Relaxed structures: Fm-3m Li2Te(110) on F-43m CdTe(110)

1 cell of Li2Te(110) on 1 of CdTe(110), with [1-10] along [1-10]; the film is strained by +0.7% and +0.7% in the plane and −0.2% along its normal. The learned potential PET-MAD placed the film on the substrate, for up to three pairs of terminations. DFT then relaxed up to 6 Å on each side of the interface, with the rest of the substrate held and the rest of the film rigid, and the same atoms of each slab alone.

The strained slab of Fm-3m Li2Te(110) alone (16 Li and 8 Te atoms), relaxed in r2SCAN+rVV10:
24
Lattice="4.6152 0 0 0 6.5269 0 0 0 30.24" pbc="T T F"
Te 0.02 5.152 7.153
Li 2.327 0.045 7.332
Li 2.329 3.727 7.326
Li 0.011 0.24 9.407
Te 2.32 1.888 9.386
Li 0.012 3.54 9.408
Li 2.317 0.256 11.688
Li 2.317 3.519 11.688
Te 0.009 5.151 11.688
Li 0.009 0.256 13.975
Te 2.317 1.888 13.975
Li 0.009 3.519 13.975
Li 2.317 0.256 16.262
Li 2.317 3.519 16.262
Te 0.009 5.151 16.262
Li 0.009 0.256 18.549
Te 2.317 1.888 18.549
Li 0.009 3.519 18.549
Li 2.316 0.275 20.83
Li 2.32 3.499 20.83
Te 0.012 5.151 20.851
Li 0.018 0.46 22.92
Li 0.017 3.311 22.918
Te 2.325 1.887 23.088
